Relaxed crystal structures

SmRhSi3 (I4mm), relaxed in r2SCAN:
{"group": "I4mm", "cell": {"a": 4.202, "c": 9.759}, "sites": [["Sm", "2a", 0, 0, 0], ["Rh", "2a", 0, 0, 0.3462], ["Si", "2a", 0, 0, 0.5867], ["Si", "4b", 0, 0.5, 0.2367]]}

LaTcSi3 (I4mm), relaxed in r2SCAN:
{"group": "I4mm", "cell": {"a": 4.296, "c": 10.12}, "sites": [["La", "2a", 0, 0, 0], ["Tc", "2a", 0, 0, 0.3408], ["Si", "2a", 0, 0, 0.5757], ["Si", "4b", 0, 0.5, 0.2353]]}

SrOsSi3 (I4mm), relaxed in r2SCAN:
{"group": "I4mm", "cell": {"a": 4.275, "c": 10.058}, "sites": [["Sr", "2a", 0, 0, 0], ["Os", "2a", 0, 0, 0.349], ["Si", "2a", 0, 0, 0.5866], ["Si", "4b", 0, 0.5, 0.2417]]}

ThBeSi3 (I4mm), relaxed in r2SCAN:
{"group": "I4mm", "cell": {"a": 4.333, "c": 8.893}, "sites": [["Th", "2a", 0, 0, 0], ["Be", "2a", 0, 0, 0.3538], ["Si", "2a", 0, 0, 0.6156], ["Si", "4b", 0, 0.5, 0.2489]]}

LaRuGeSi2 (I4mm), relaxed in r2SCAN:
{"group": "I4mm", "cell": {"a": 4.292, "c": 10.154}, "sites": [["La", "2a", 0, 0, 0], ["Ru", "2a", 0, 0, 0.3365], ["Ge", "2a", 0, 0, 0.5766], ["Si", "4b", 0, 0.5, 0.2391]]}
